Relaxed surfaces of Ba4Ta6O19 (I23)

Miller indices refer to the conventional cell with roughly a = 9.6 Å. A slab's termination, or an adsorbate's site, needn't be the most stable one. Unless it was free, the lattice is the bulk crystal's, which may come from another functional.

A (100) slab with Ba6Ta4O16 beyond the crystal's formula (Ba22O92Ta28), relaxed in r2SCAN:
142
Lattice="9.6184 0 0 0 19.2369 0 0 0 27.3048" pbc="T T F"
O 0.75 15.527 7.048
O 0.373 6.205 7.643
O 9.244 3.196 7.738
O 0.19 12.545 7.701
Ta 0.151 14.269 8.218
Ba 3.092 16.249 8.243
Ba 2.886 6.746 8.328
O 6.18 9.446 8.308
Ba 6.676 2.823 8.389
O 6.276 0.272 8.504
O 3.219 9.286 8.474
O 3.29 18.945 8.516
Ta 9.616 4.733 8.644
O 8.232 14.843 9.24
O 1.775 4.511 9.342
O 7.84 5.082 9.312
O 1.682 14.356 9.324
Ta 4.791 9.596 9.429
Ba 1.545 11.155 9.632
Ta 4.786 19.211 9.585
Ba 7.967 8.139 9.697
O 4.614 11.568 9.713
Ba 1.606 1.489 9.78
O 4.592 2.007 9.842
O 5.025 17.255 9.828
O 4.867 7.574 9.863
O 4.74 14.508 9.946
Ba 7.974 17.801 9.894
O 4.766 4.802 10.054
O 9.568 3.572 10.947
O 9.564 9.618 11.017
Ta 4.863 12.912 11.021
O 6.829 13.039 11.047
O 0.002 0.061 11.109
O 6.788 3.33 11.105
O 9.607 6.057 11.052
O 0.05 13.187 11.113
O 2.821 15.972 11.126
O 2.74 6.28 11.152
O 6.078 9.576 11.172
Ta 8.113 14.505 11.226
O 3.484 0.038 11.309
O 6.127 0.019 11.287
Ta 4.744 3.289 11.317
O 3.38 9.642 11.282
O 0.062 15.777 11.294
Ta 1.547 4.763 11.405
Ta 7.977 4.855 11.364
Ta 4.761 6.379 11.353
O 2.869 12.981 11.397
Ta 1.585 14.434 11.373
O 6.827 15.945 11.442
Ta 4.809 15.969 11.357
O 2.77 3.255 11.547
O 6.765 6.332 11.539
Ta 4.752 9.711 12.549
O 4.845 14.444 12.54
O 4.757 4.808 12.641
Ba 1.382 8.244 12.609
Ba 8.136 11.125 12.556
O 4.99 11.652 12.608
Ta 4.809 0.045 12.706
Ba 1.478 17.836 12.685
Ba 8.204 1.483 12.799
O 4.995 2.029 12.792
O 4.589 7.657 12.765
O 4.668 17.266 12.777
O 8.179 4.565 13.226
O 8.218 14.255 13.174
O 1.394 4.904 13.274
O 1.537 14.555 13.281
O 6.204 9.523 14.03
O 6.346 19.109 14.024
O 3.409 0.172 14.131
O 3.369 9.863 14.079
O 9.398 6.771 14.54
O 0.186 12.398 14.513
Ba 3.395 12.945 14.506
O 9.477 16.398 14.528
Ta 0 14.383 14.599
Ba 6.288 15.828 14.62
O 0.18 2.776 14.697
Ba 3.326 3.303 14.749
Ba 6.191 6.184 14.695
O 9.566 9.62 14.664
Ta 9.561 4.716 14.755
O 0.035 19.221 14.765
O 1.955 8.095 15.765
O 7.58 11.173 15.758
O 7.678 1.447 15.908
Ta 3.168 9.573 15.941
Ta 6.356 9.664 15.9
Ta 0 17.695 15.948
O 2.018 17.719 15.862
Ta 6.394 19.23 15.932
O 8.189 4.785 16.023
Ta 9.57 8.048 15.952
Ta 9.553 11.139 15.988
O 1.318 14.408 16.018
O 8.293 14.39 15.996
O 4.871 17.887 16.011
O 1.269 4.851 16.133
Ta 3.303 19.159 16.079
O 4.859 1.241 16.192
O 7.55 8.148 16.152
O 1.979 11.098 16.2
O 4.811 14.367 16.196
O 7.63 17.692 16.179
O 2.02 1.388 16.258
Ta 0.054 1.515 16.283
O 4.755 4.81 16.288
O 4.798 8.371 16.253
O 4.759 10.856 16.358
O 9.575 9.626 17.251
O 0.057 6.853 17.442
Ba 3.164 15.864 17.411
O 9.55 19.156 17.359
O 9.401 12.42 17.463
Ba 6.415 12.938 17.525
O 0.216 16.409 17.477
O 9.423 2.86 17.592
Ba 3.158 6.288 17.608
Ba 6.354 3.273 17.673
Ta 9.596 14.454 17.72
Ta 9.601 4.832 17.876
O 6.491 0.071 17.981
O 3.03 9.346 17.992
O 6.584 9.917 17.963
O 3.423 18.821 18.064
Ta 4.807 9.694 18.661
O 8.028 5.142 18.831
O 1.467 14.155 18.801
O 8.099 14.72 18.789
Ba 1.866 11.605 18.916
O 1.371 4.982 18.997
Ba 7.695 7.682 18.977
Ta 4.96 0.158 19.087
Ba 7.901 17.415 19.061
O 4.999 1.883 19.604
O 4.435 11.232 19.566
O 5.182 8.222 19.662
O 5.56 18.137 20.257

A (100) slab with Ba4Ta2O10 beyond the crystal's formula (Ba20O86Ta26), relaxed in r2SCAN:
132
Lattice="9.6184 0 0 0 19.2369 0 0 0 27.3048" pbc="T T F"
O 6.263 9.162 7.631
O 3.312 10.051 7.64
Ba 6.525 6.532 8.312
Ba 2.97 12.632 8.321
O 9.473 3.341 8.415
O 9.216 6.327 8.447
O 0.157 15.922 8.394
O 0.337 12.925 8.467
Ta 4.796 9.614 8.596
O 5.448 1.608 9.318
O 4.407 7.855 9.281
O 5.116 11.394 9.285
Ta 9.507 4.811 9.487
Ta 0.087 14.48 9.471
Ba 1.466 7.908 9.714
Ba 8.148 11.328 9.712
Ba 8.098 1.643 9.825
O 1.876 5.009 9.769
O 7.727 14.223 9.783
O 7.517 4.652 9.861
O 2.059 14.544 9.87
Ba 1.48 17.621 9.922
O 4.783 4.873 9.986
O 4.82 14.319 9.985
O 6.028 9.588 10.93
O 3.664 19.083 10.892
Ta 4.876 1.49 11.001
O 3.531 9.649 11.009
O 9.612 9.617 11.021
O 6.246 16.454 11.018
O 3.336 2.741 11.052
Ta 3.215 4.678 11.08
O 6.202 6.839 11.078
O 3.353 12.4 11.146
Ta 6.372 14.481 11.081
O 0.062 0.018 11.231
O 9.508 3.443 11.241
O 9.541 6.129 11.233
O 0.067 15.759 11.238
Ta 4.66 7.992 11.341
Ta 4.901 11.211 11.332
O 0.038 13.046 11.311
O 3.421 16.431 11.305
Ta 6.278 4.771 11.368
Ta 3.31 14.426 11.377
O 6.184 19.168 11.354
O 3.221 6.763 11.488
O 6.359 12.453 11.481
O 6.27 2.814 11.604
Ta 4.898 17.704 11.564
Ba 8.101 8.121 12.542
Ta 9.6 4.718 12.633
O 4.709 4.795 12.559
Ta 9.57 14.41 12.604
O 4.856 14.464 12.576
O 1.945 4.578 12.652
Ba 1.481 11.028 12.743
O 7.628 14.62 12.671
Ba 1.561 1.591 12.793
O 7.555 5.086 12.762
O 2.02 14.326 12.783
Ba 8.186 17.828 12.848
O 4.538 1.284 13.193
O 4.928 8.199 13.213
O 4.693 11.038 13.22
O 4.989 17.635 13.393
O 0.18 6.411 13.912
O 9.347 3.525 14.112
O 9.503 13.008 14.085
O 0.119 15.847 14.092
Ba 6.371 3.218 14.512
Ba 3.377 6.218 14.457
O 6.83 9.72 14.522
O 2.745 18.96 14.543
O 2.819 9.426 14.634
Ba 6.29 13.018 14.562
O 9.518 0.015 14.746
Ta 4.791 0.092 14.672
O 6.754 0.231 14.653
O 0.047 9.583 14.729
Ta 4.761 9.636 14.701
Ba 3.292 15.925 14.763
O 1.461 1.995 15.701
Ta 0.088 6.342 15.74
O 1.55 11.593 15.824
O 8.031 17.284 15.816
Ta 1.469 0.038 15.937
Ta 8.119 9.62 15.927
O 1.375 4.878 15.951
O 8.231 7.615 16
O 4.847 11 15.994
Ta 0.092 12.835 15.972
Ta 9.469 16.054 15.964
O 4.699 1.366 16.064
O 4.871 4.791 16.074
O 4.876 8.287 16.067
O 4.732 17.917 16.072
Ta 8.024 0.131 16.224
Ta 1.563 9.565 16.224
O 8.162 11.646 16.159
O 1.393 17.207 16.227
O 8.145 2.068 16.253
Ta 0.067 3.319 16.304
O 1.437 7.592 16.287
O 4.802 14.429 16.284
O 8.34 14.397 16.296
O 8.473 4.963 16.413
O 1.218 14.458 16.375
O 0.01 9.727 17.32
O 9.592 19.173 17.318
O 2.708 0.157 17.444
Ba 6.289 6.425 17.383
O 6.869 9.502 17.435
Ba 3.289 3.166 17.48
O 2.918 9.823 17.522
O 6.685 19.037 17.536
Ba 3.339 12.718 17.593
Ba 6.275 16.138 17.591
Ta 4.896 9.566 17.834
Ta 4.698 19.235 17.818
O 0.639 3.202 17.987
O 0.307 12.652 18.02
O 9.216 16.191 18.023
Ta 9.605 14.432 18.709
O 5.146 11.121 18.837
O 4.663 1.468 18.89
O 4.966 8.124 18.911
O 4.407 17.719 18.858
Ba 7.779 11.414 18.984
Ba 1.716 17.514 18.993
O 8.121 13.995 19.665
O 1.454 14.884 19.674

A (100) slab with Ba4Ta2O10 beyond the crystal's formula (Ba20O86Ta26, net moment 1.9 μB), relaxed in r2SCAN:
132
Lattice="9.6184 0 0 0 19.2369 0 0 0 27.3048" pbc="T T F"
O 6.275 9.179 7.632
O 3.328 10.073 7.611
Ba 6.55 6.557 8.29
Ba 2.988 12.642 8.322
O 9.447 3.387 8.378
O 9.202 6.359 8.439
O 0.173 15.889 8.384
O 0.362 12.904 8.47
Ta 4.795 9.624 8.583
O 5.391 1.611 9.304
O 4.416 7.865 9.274
O 5.117 11.389 9.295
Ta 9.502 4.842 9.459
Ta 0.089 14.447 9.469
Ba 7.998 1.769 9.698
Ba 1.428 7.948 9.726
Ba 8.176 11.281 9.73
O 7.506 4.65 9.849
O 1.872 5.013 9.753
O 7.732 14.225 9.778
Ba 1.579 17.482 9.836
O 2.068 14.564 9.875
O 4.768 4.87 9.976
O 4.83 14.327 9.986
O 3.655 19.074 10.898
Ta 4.854 1.488 11.001
O 6.04 9.588 10.96
O 9.615 9.625 11.027
O 3.538 9.652 11.003
O 6.261 16.459 11.034
O 3.314 2.739 11.058
Ta 3.196 4.678 11.061
O 6.201 6.837 11.068
Ta 6.384 14.481 11.08
O 0.035 0.024 11.169
O 9.505 3.423 11.231
O 9.531 6.12 11.237
O 3.364 12.404 11.157
O 0.073 15.787 11.239
Ta 6.261 4.791 11.349
Ta 4.657 8 11.326
Ta 4.92 11.208 11.346
O 0.048 13.073 11.303
O 3.45 16.425 11.297
O 6.187 19.177 11.341
Ta 3.322 14.412 11.391
O 3.215 6.765 11.492
O 6.367 12.459 11.483
O 6.257 2.817 11.58
Ta 4.909 17.709 11.572
Ba 8.127 8.144 12.515
O 1.94 4.567 12.646
Ta 9.576 4.713 12.6
O 4.703 4.797 12.556
Ta 9.58 14.434 12.601
O 4.864 14.463 12.581
Ba 1.46 11.004 12.707
O 7.634 14.642 12.673
O 7.543 5.058 12.756
O 2.024 14.355 12.786
Ba 1.621 1.693 12.917
Ba 8.117 17.778 12.958
O 4.537 1.293 13.196
O 4.911 8.182 13.205
O 4.706 11.024 13.228
O 5.012 17.644 13.399
O 0.203 6.402 13.906
O 9.346 3.516 14.109
O 9.515 13.022 14.077
O 0.102 15.864 14.1
Ba 3.307 6.268 14.346
Ba 6.43 3.117 14.387
O 6.833 9.691 14.519
O 2.733 18.988 14.549
O 2.825 9.404 14.631
Ba 6.269 13.042 14.598
O 9.512 0.012 14.749
Ta 4.767 0.096 14.704
O 6.75 0.242 14.659
O 0.055 9.583 14.724
Ta 4.77 9.612 14.704
Ba 3.318 15.902 14.79
O 1.448 1.992 15.725
Ta 0.1 6.337 15.733
O 1.558 11.587 15.822
O 8.025 17.281 15.813
Ta 8.132 9.634 15.914
Ta 1.451 0.018 15.956
O 1.378 4.869 15.964
O 8.259 7.621 16.008
O 4.857 10.973 16.002
Ta 0.111 12.838 15.959
Ta 9.466 16.046 15.979
O 4.695 1.387 16.074
O 4.844 4.785 16.135
O 4.882 8.259 16.066
O 8.173 11.642 16.148
O 4.722 17.926 16.068
Ta 8.005 0.131 16.244
O 8.123 2.07 16.247
Ta 1.574 9.565 16.225
O 1.391 17.209 16.237
Ta 0.045 3.321 16.304
O 1.452 7.587 16.271
O 4.806 14.421 16.278
O 8.347 14.394 16.302
O 1.23 14.458 16.345
O 8.464 4.972 16.407
O 0.021 9.719 17.318
O 9.577 19.176 17.329
O 6.877 9.482 17.43
O 2.697 0.159 17.456
Ba 6.388 6.564 17.469
O 2.923 9.821 17.527
Ba 3.188 3.041 17.607
Ba 3.367 12.765 17.575
Ba 6.238 16.098 17.579
O 6.682 19.033 17.552
Ta 4.898 9.599 17.836
Ta 4.693 19.204 17.846
O 0.582 3.198 18
O 0.308 12.657 18.01
O 9.225 16.181 18.031
Ta 9.605 14.422 18.722
O 5.171 11.142 18.834
O 4.638 1.422 18.927
O 4.982 8.157 18.921
O 4.392 17.687 18.866
Ba 7.797 11.404 18.983
Ba 1.741 17.489 19.015
O 8.138 13.973 19.694
O 1.466 14.867 19.673

A (100) slab with Ba6Ta2O10 beyond the crystal's formula (Ba22O86Ta26), relaxed in r2SCAN:
134
Lattice="9.6184 0 0 0 19.2369 0 0 0 27.3048" pbc="T T F"
O 9.224 12.764 7.74
O 0.396 15.757 7.652
O 6.253 19.014 8.28
Ba 3.277 6.49 8.353
Ba 2.91 16.277 8.392
O 3.265 18.84 8.444
O 3.312 9.253 8.499
Ba 6.644 12.414 8.461
O 6.298 9.867 8.59
Ta 0.004 14.288 8.654
O 1.67 4.688 9.088
O 7.859 14.648 9.343
O 1.769 14.022 9.367
Ta 4.856 19.134 9.401
O 4.635 1.889 9.645
Ta 4.748 9.547 9.623
Ba 1.653 1.354 9.813
O 5.065 7.596 9.834
O 4.93 17.137 9.848
Ba 7.974 17.63 9.753
O 4.769 4.865 9.883
Ba 1.646 11.08 9.909
O 4.576 11.568 9.895
Ba 7.989 8.243 10
O 4.794 14.352 10.075
Ta 4.845 3.234 10.95
O 6.851 3.428 10.907
Ta 1.525 4.76 10.915
O 9.49 6.037 10.869
O 2.811 6.316 10.997
O 9.589 13.112 11.045
O 9.616 19.139 11.044
O 9.6 3.481 11.108
O 0.004 15.611 11.07
O 2.757 15.839 11.133
O 6.101 19.156 11.137
O 0.044 9.624 11.223
O 6.816 12.883 11.154
O 3.401 19.215 11.227
O 2.841 3.35 11.269
O 6.829 6.24 11.336
O 3.587 9.561 11.323
Ta 4.784 15.919 11.342
Ta 4.806 6.299 11.362
O 6.251 9.579 11.379
Ta 4.78 12.849 11.378
Ta 1.569 14.32 11.432
Ta 8.002 14.41 11.405
Ta 8.102 4.773 11.454
O 2.79 12.827 11.647
O 6.791 15.899 11.591
Ta 4.763 0.026 12.539
O 5.014 2.014 12.508
O 4.845 4.756 12.485
Ba 8.138 1.38 12.556
Ba 1.559 8.092 12.645
O 4.778 14.391 12.675
O 4.576 17.254 12.743
Ba 1.452 17.735 12.684
O 4.671 7.564 12.796
Ta 4.99 9.604 12.776
O 5.049 11.575 12.848
Ba 8.234 11.095 12.935
O 1.377 5.063 13.046
O 8.104 4.636 13.282
O 8.191 14.156 13.293
O 1.412 14.547 13.319
O 3.382 0.272 14.012
O 3.295 9.791 14.023
O 6.221 19.118 13.985
O 6.186 9.365 14.259
Ba 3.425 3.333 14.369
O 0.24 2.853 14.457
Ta 0.181 4.824 14.529
O 9.48 6.863 14.509
O 9.587 0.036 14.63
Ba 6.261 15.93 14.621
O 9.385 16.411 14.562
Ba 6.368 6.335 14.66
Ba 3.329 13.048 14.749
O 0.036 9.671 14.819
O 0.205 12.414 14.797
Ta 9.572 14.401 14.766
O 7.599 1.6 15.658
O 1.981 17.766 15.714
Ta 3.193 0.017 15.9
Ta 6.378 0.107 15.872
Ta 9.589 1.579 15.926
O 1.442 4.848 15.926
Ta 9.616 8.129 15.943
Ta 3.293 9.654 15.85
O 8.396 4.866 15.982
O 2.02 8.188 15.968
O 7.651 11.078 16.035
Ta 9.593 17.746 15.963
O 4.853 4.804 16.082
O 8.21 14.449 16.077
O 2.007 1.545 16.15
O 4.791 10.946 16.197
O 1.292 14.508 16.168
O 7.566 17.826 16.172
O 4.813 18.054 16.234
O 4.78 1.316 16.26
O 7.62 8.111 16.308
O 4.807 14.526 16.26
O 4.681 8.391 16.436
Ta 6.334 9.668 16.39
O 2.042 10.999 16.398
Ta 0.036 11.193 16.355
O 9.603 0.075 17.23
Ba 3.179 6.185 17.305
O 9.385 2.859 17.41
Ba 6.455 3.348 17.396
O 9.578 9.563 17.422
O 0.256 6.832 17.47
Ba 6.462 13.074 17.492
O 0.121 16.528 17.457
Ba 3.165 16.034 17.552
Ta 9.558 4.88 17.681
O 9.445 12.538 17.66
O 6.578 0.406 17.938
Ta 0.047 14.53 17.904
O 3.05 19.017 17.962
O 6.479 9.74 18.217
Ta 4.813 0.139 18.651
O 1.489 4.56 18.715
Ba 1.835 2.013 18.844
O 8.121 5.174 18.806
O 8.075 14.825 18.861
Ba 7.72 17.388 18.913
Ba 8.086 7.938 18.952
O 1.444 14.65 19.025
O 4.414 1.664 19.565
O 5.205 17.908 19.652

A (100) slab with Ba2O2 beyond the crystal's formula (Ba10O40Ta12), relaxed in r2SCAN:
62
Lattice="9.6184 0 0 0 9.6184 0 0 0 27.3048" pbc="T T F"
Ba 1.583 1.596 8.402
O 4.608 8.167 8.406
O 4.309 1.542 8.455
O 9.351 3.162 9.208
Ta 4.648 0.018 9.464
O 6.655 0.222 9.732
O 9.596 0.083 9.936
O 2.679 9.443 9.866
Ba 6.133 3.131 9.95
Ba 3.328 6.449 9.952
O 1.142 4.954 10.941
Ta 9.486 3.303 11.031
O 8.181 7.593 10.969
Ta 8.011 9.584 11.016
O 1.42 2.027 11.079
O 4.71 4.764 11.211
O 8.212 4.849 11.234
O 4.705 1.277 11.271
O 4.715 8.21 11.255
Ta 1.469 0.026 11.405
O 8.097 1.969 11.411
O 1.372 7.616 11.389
Ta 9.515 6.344 11.543
O 9.533 9.585 12.539
O 6.793 9.397 12.612
Ta 4.845 9.487 12.63
Ba 3.222 3.253 12.664
O 2.76 0.179 12.787
Ba 6.187 6.191 12.86
O 0.188 3.481 13.159
O 9.371 6.355 13.367
O 5.057 1.545 13.938
O 4.621 8.29 14.146
Ba 8.24 1.382 14.445
O 2.049 4.988 14.518
Ba 1.587 8.063 14.641
O 7.634 4.587 14.693
Ta 9.583 4.678 14.675
O 4.895 4.776 14.766
Ta 4.913 1.535 15.762
O 3.438 2.806 15.916
Ta 3.34 4.835 15.9
O 6.331 6.778 15.894
O 0.094 3.401 16.049
O 0.105 6.087 16.034
O 6.216 0.04 16.07
O 0.099 9.573 16.093
O 3.389 6.837 16.226
O 6.246 2.784 16.336
Ta 6.417 4.775 16.289
Ta 4.942 8.112 16.273
O 3.667 0.145 16.364
Ba 1.481 1.64 17.352
O 2.13 4.634 17.439
O 4.832 4.892 17.369
Ba 8.295 7.94 17.355
O 7.773 5.032 17.573
Ta 0.161 4.827 17.841
O 5.077 7.972 18.097
O 0.201 3.358 18.899
O 0.5 6.351 18.85
Ba 3.226 6.405 18.903

A (100) slab with Ba2Ta2O8 beyond the crystal's formula (Ba18O84Ta26), relaxed in r2SCAN:
128
Lattice="9.6184 0 0 0 19.2369 0 0 0 30.2276" pbc="T T F"
O 4.82 0.649 8.356
O 4.318 17.171 9.522
O 1.486 4.671 9.782
O 8.109 4.841 9.802
O 8.045 14.557 9.8
Ba 1.611 17.429 9.841
Ta 4.751 18.93 9.847
O 1.41 14.821 9.898
O 3.19 0.278 10.798
Ta 0 4.781 10.822
O 6.373 18.922 10.844
Ta 9.475 14.499 10.875
Ba 3.082 3.199 11.208
O 9.58 6.747 11.204
O 0.189 12.577 11.235
Ba 3.094 13.187 11.214
Ba 6.347 15.999 11.194
O 0.081 2.802 11.276
Ba 6.443 6.153 11.273
O 0.038 9.652 11.309
O 9.388 16.44 11.398
O 0.001 19.155 11.543
O 4.882 8.442 12.417
O 4.837 10.927 12.445
O 7.594 11.101 12.446
O 4.749 4.743 12.544
Ta 0.149 8.086 12.496
O 2.132 8.236 12.467
O 2.079 11.066 12.479
Ta 9.577 11.138 12.492
Ta 9.48 1.524 12.61
O 8.216 4.828 12.635
O 7.644 8.25 12.56
O 4.761 14.476 12.633
O 1.97 17.742 12.643
O 7.539 1.412 12.706
O 1.32 4.76 12.651
O 8.294 14.409 12.719
O 4.726 17.92 12.703
O 4.753 1.264 12.769
O 1.439 14.491 12.763
Ta 3.201 0.046 12.907
Ta 6.398 9.646 12.863
Ta 3.328 9.701 12.874
Ta 9.589 17.689 12.928
Ta 6.306 19.149 12.859
O 1.898 1.461 12.975
O 7.572 17.689 13.048
O 0.068 9.663 13.882
Ta 9.568 4.782 13.977
O 0.132 6.85 14.015
Ta 0.065 14.351 13.982
O 9.402 2.828 14.145
Ba 3.242 6.183 14.069
O 0.006 12.392 14.103
Ba 6.17 13.024 14.138
O 9.55 19.204 14.141
Ba 6.21 3.272 14.236
Ba 3.424 15.993 14.273
O 0.132 16.348 14.334
O 3.366 9.658 14.699
O 6.335 9.795 14.68
O 6.178 0.067 14.788
O 3.297 19.029 14.796
O 1.369 4.743 15.44
O 8.106 5.017 15.432
O 1.526 14.251 15.547
O 8.175 14.388 15.529
O 4.941 7.698 15.893
Ba 1.401 1.537 15.992
Ba 8.233 8.053 15.954
O 4.593 1.981 16.082
O 4.741 4.842 16.087
Ba 1.361 11.023 16.089
O 4.815 11.654 16.124
Ta 4.874 9.695 16.245
O 4.941 17.196 16.213
Ba 8.051 17.863 16.159
Ta 4.759 0.027 16.251
O 4.877 14.383 16.346
O 2.762 6.357 17.179
O 6.707 3.348 17.253
Ta 8.011 4.763 17.32
Ta 4.78 6.357 17.299
Ta 1.497 4.897 17.369
Ta 8.137 14.346 17.354
Ta 1.588 14.4 17.365
O 2.73 3.397 17.522
O 9.562 3.545 17.459
O 9.535 6.126 17.524
O 3.485 9.637 17.509
O 6.248 9.555 17.465
O 6.13 0.049 17.577
Ta 4.671 3.286 17.617
O 6.779 6.304 17.585
O 9.57 9.57 17.595
O 3.407 19.218 17.593
O 9.559 0.067 17.683
Ta 4.768 12.908 17.736
O 6.889 12.98 17.749
O 2.835 15.796 17.667
Ta 4.959 15.96 17.732
O 2.785 12.945 17.782
O 0.027 13.119 17.782
O 0.073 15.604 17.81
O 6.941 15.81 17.761
O 4.81 4.891 18.684
O 4.579 7.606 18.829
O 4.847 14.394 18.918
Ba 7.891 1.61 19.019
O 4.89 2.007 18.952
Ba 1.538 8.047 19.034
Ba 7.903 10.859 19.014
O 4.998 11.469 18.993
O 4.771 17.299 19.024
Ba 1.634 17.893 18.955
Ta 4.81 0.028 19.406
O 8 4.531 19.43
O 1.564 5.124 19.384
Ta 4.666 9.548 19.353
O 6.219 9.225 20.329
O 6.295 0.138 20.446
Ta 9.56 5.116 20.381
Ba 6.42 6.617 20.387
O 3.236 9.489 20.427
O 3.3 19.205 20.426
O 9.127 6.875 20.706
O 0.011 4.16 21.872

A (100) slab with Ba2Ta2O8 beyond the crystal's formula (Ba18O84Ta26, net moment 2 μB), relaxed in r2SCAN:
128
Lattice="9.6184 0 0 0 19.2369 0 0 0 30.2276" pbc="T T F"
O 4.076 17.923 8.764
O 4.61 1.715 9.146
O 1.529 4.671 9.725
O 8.189 4.86 9.749
Ta 4.652 0.049 9.822
O 8.11 14.581 9.796
Ba 1.606 17.488 9.751
O 1.477 14.863 9.92
Ta 0.066 4.767 10.77
O 6.212 18.803 10.841
O 3.088 0.125 10.896
Ba 3.07 3.043 10.908
Ta 9.536 14.514 10.878
Ba 6.627 6.218 11.112
O 0.115 2.779 11.237
O 9.591 6.742 11.204
O 0.219 12.584 11.234
Ba 3.149 13.183 11.248
O 0.064 9.643 11.303
Ba 6.434 15.992 11.253
O 9.389 16.448 11.411
O 0.016 19.138 11.539
O 4.9 8.445 12.396
O 7.615 11.09 12.432
O 4.773 4.719 12.463
Ta 0.17 8.083 12.492
O 2.154 8.214 12.485
O 4.855 10.928 12.45
O 2.098 11.051 12.459
Ta 9.599 11.139 12.482
O 7.523 1.382 12.643
Ta 9.469 1.519 12.583
O 1.325 4.749 12.646
O 8.202 4.817 12.605
O 7.667 8.251 12.551
O 4.803 14.484 12.607
O 4.723 1.247 12.719
O 8.304 14.405 12.71
O 1.961 17.71 12.737
O 1.443 14.503 12.773
O 4.704 17.894 12.835
Ta 6.412 9.643 12.859
Ta 3.346 9.694 12.869
Ta 9.617 17.682 12.939
Ta 6.276 19.123 12.852
Ta 3.186 0.033 12.971
O 1.878 1.451 13.008
O 7.557 17.692 13.072
Ta 9.548 4.778 13.926
O 0.087 9.658 13.873
O 0.161 6.832 14.017
Ta 0.064 14.348 13.987
O 9.354 2.811 14.12
O 0.019 12.386 14.094
Ba 6.178 13.021 14.114
O 9.522 19.207 14.144
Ba 3.154 6.171 14.157
Ba 6.272 3.158 14.339
Ba 3.465 15.945 14.275
O 0.074 16.34 14.353
O 3.372 9.677 14.694
O 6.339 9.789 14.676
O 6.156 0.143 14.781
O 3.259 19.069 14.858
O 1.347 4.666 15.447
O 8.069 4.977 15.369
O 8.181 14.369 15.534
O 1.53 14.257 15.552
Ba 1.462 1.652 15.889
O 4.883 7.706 15.875
Ba 8.274 8.101 15.953
O 4.545 1.999 16.107
O 4.713 4.839 16.083
Ba 1.369 11.025 16.114
O 4.828 11.66 16.134
Ba 7.963 17.875 16.07
Ta 4.874 9.698 16.241
O 4.97 17.214 16.211
Ta 4.739 0.032 16.302
O 4.897 14.388 16.354
O 6.687 3.358 17.22
O 2.747 6.354 17.156
Ta 7.995 4.776 17.256
Ta 4.808 6.364 17.289
Ta 1.467 4.923 17.376
O 9.513 6.152 17.393
Ta 1.602 14.403 17.369
Ta 8.155 14.352 17.359
O 9.532 3.562 17.508
O 6.77 6.336 17.49
O 6.253 9.543 17.455
O 3.495 9.641 17.517
O 6.135 0.06 17.582
Ta 4.66 3.29 17.645
O 2.713 3.428 17.585
O 9.612 9.562 17.621
O 3.393 19.229 17.623
Ta 4.789 12.907 17.745
O 2.858 15.796 17.677
O 6.963 15.832 17.743
Ta 4.979 15.963 17.736
O 9.582 0.09 17.764
O 2.806 12.956 17.796
O 6.908 12.995 17.769
O 0.045 13.118 17.777
O 0.091 15.601 17.832
O 4.825 4.908 18.689
O 4.579 7.598 18.816
O 4.873 14.403 18.924
O 4.924 2.03 18.99
Ba 1.625 8.055 18.975
Ba 7.958 10.863 18.979
O 5.028 11.462 18.994
O 4.782 17.304 19.024
Ba 1.817 17.829 19.116
Ba 7.879 1.767 19.319
O 7.898 4.684 19.331
Ta 4.727 9.532 19.35
O 1.403 5.243 19.387
Ta 4.876 0.042 19.458
O 6.286 9.183 20.308
Ta 9.461 4.761 20.405
O 3.301 9.465 20.431
O 6.338 0.139 20.503
Ba 6.415 6.558 20.477
O 3.38 19.186 20.479
O 9.42 3.094 21.082
O 8.885 6.123 21.463

A (100) slab with Ba4Ta2O8 beyond the crystal's formula (Ba12O46Ta14), relaxed in r2SCAN:
72
Lattice="9.6184 0 0 0 9.6184 0 0 0 27.3048" pbc="T T F"
O 3.316 0.405 7.613
O 6.303 9.214 7.613
Ba 2.86 2.936 8.367
Ba 6.759 6.682 8.367
O 0.268 3.314 8.477
O 9.35 6.304 8.477
Ta 4.809 0 8.572
O 5.115 1.773 9.266
O 4.504 7.845 9.266
Ta 0 4.809 9.563
Ba 8.137 1.636 9.817
O 7.622 4.612 9.812
O 1.996 5.007 9.812
Ba 1.482 7.983 9.817
O 4.809 4.809 10.005
O 3.561 0.013 10.964
O 6.058 9.605 10.964
O 0 0 11.084
O 3.315 2.778 11.054
O 6.303 6.84 11.054
Ta 4.852 1.598 11.321
O 9.59 3.48 11.266
Ta 3.278 4.814 11.298
Ta 6.34 4.804 11.298
O 0.029 6.138 11.266
Ta 4.766 8.021 11.321
O 6.345 2.806 11.542
O 3.274 6.812 11.542
O 4.809 4.809 12.605
Ba 1.46 1.469 12.692
Ta 0 4.809 12.671
Ba 8.158 8.15 12.692
O 1.996 4.581 12.753
O 7.622 5.037 12.753
O 4.606 1.434 13.215
O 5.012 8.184 13.215
O 9.416 3.375 14.09
O 0.203 6.243 14.09
Ta 4.809 0 14.634
O 6.805 0.228 14.552
Ba 6.27 3.34 14.612
Ba 3.349 6.278 14.612
O 2.813 9.39 14.552
O 0 0 14.7
O 1.536 2.003 15.763
O 8.083 7.615 15.763
Ta 1.531 0.005 16.007
O 4.781 1.329 16.039
Ta 0.043 3.212 15.984
Ta 9.575 6.407 15.984
O 4.838 8.29 16.039
Ta 8.088 9.613 16.007
O 4.809 4.809 16.221
O 8.124 2.031 16.251
O 1.248 4.822 16.341
O 8.37 4.796 16.341
O 1.494 7.587 16.251
O 0 0 17.3
O 2.813 0.198 17.492
Ba 3.327 3.173 17.488
Ba 6.291 6.445 17.488
O 6.805 9.421 17.492
Ta 4.809 0 17.742
O 0.306 3.036 18.039
O 9.313 6.582 18.039
Ta 0 4.809 18.733
O 5.077 1.495 18.828
O 4.541 8.123 18.828
Ba 7.669 1.873 18.938
Ba 1.95 7.746 18.938
O 8.125 4.405 19.692
O 1.493 5.214 19.692
